Monoclinic LaLu2Ni4Zn2 from first principles

LaLu2Ni4Zn2 was modelled from LaY2Ni4Zn2 (C2/m; itself a constructed crystal) by replacing Y by Lu.

VASP relaxed the cell in r2SCAN, with PBE PAW potentials (Ni, Zn, La, Lu), a 500 eV cutoff, Gaussian smearing of 0.1 eV. A copy was also relaxed with PBEsol (VASP) and the machine-learned potential MACE-MPA-0.

Computing times, on virtual CPUs of a shared Intel Xeon server
Method | k-points | One run
r2SCAN (VASP) | 8×8×4 | not given
r2SCAN (GPAW) | 8×8×4 | 26 min on 8 CPUs
PBEsol (VASP) | 8×8×4 | not given
MS1 (VASP) | 8×8×4 | not given
MACE-MPA-0 | n/a | under 1 s on 1 CPU
One run is the wall time to compute the 9-atom cell from scratch, at fixed geometry with those k-points, plus any analysis of its bands, orbitals and charges, which differs between methods.

The properties listed below are for a state with no moment on Ni. The density of states is a broadened average over interpolated bands, and can be 20% or more from the value at the Fermi level itself.

{"space_group": "C2/m (No. 12)", "abc_angstrom": [9.616, 4.108, 8.036], "angles": [90, 97.02, 90], "sites": [["Ni", "4i", 0.0848, 0, 0.626], ["Ni", "4i", 0.7356, 0, 0.0877], ["Zn", "4i", 0.3182, 0, 0.2294], ["Lu", "4i", 0.3726, 0, 0.6133], ["La", "2a", 0, 0, 0]]}

Property | Method and value
Formation energy (eV/atom) | r2SCAN gives −0.437, PBEsol gives −0.436, MACE-MPA-0 gives −0.461
Volume per atom (Å³) | r2SCAN gives 17.50, PBEsol gives 17.07, MACE-MPA-0 gives 17.89
Bulk modulus (GPa) | MACE-MPA-0 gives 85
Density of states at E_F (states/eV per atom) | r2SCAN gives 0.61, PBEsol gives 0.65

It has no band gap in r2SCAN.

At 0 K, MACE-MPA-0 finds no imaginary vibration in a supercell of 72 atoms.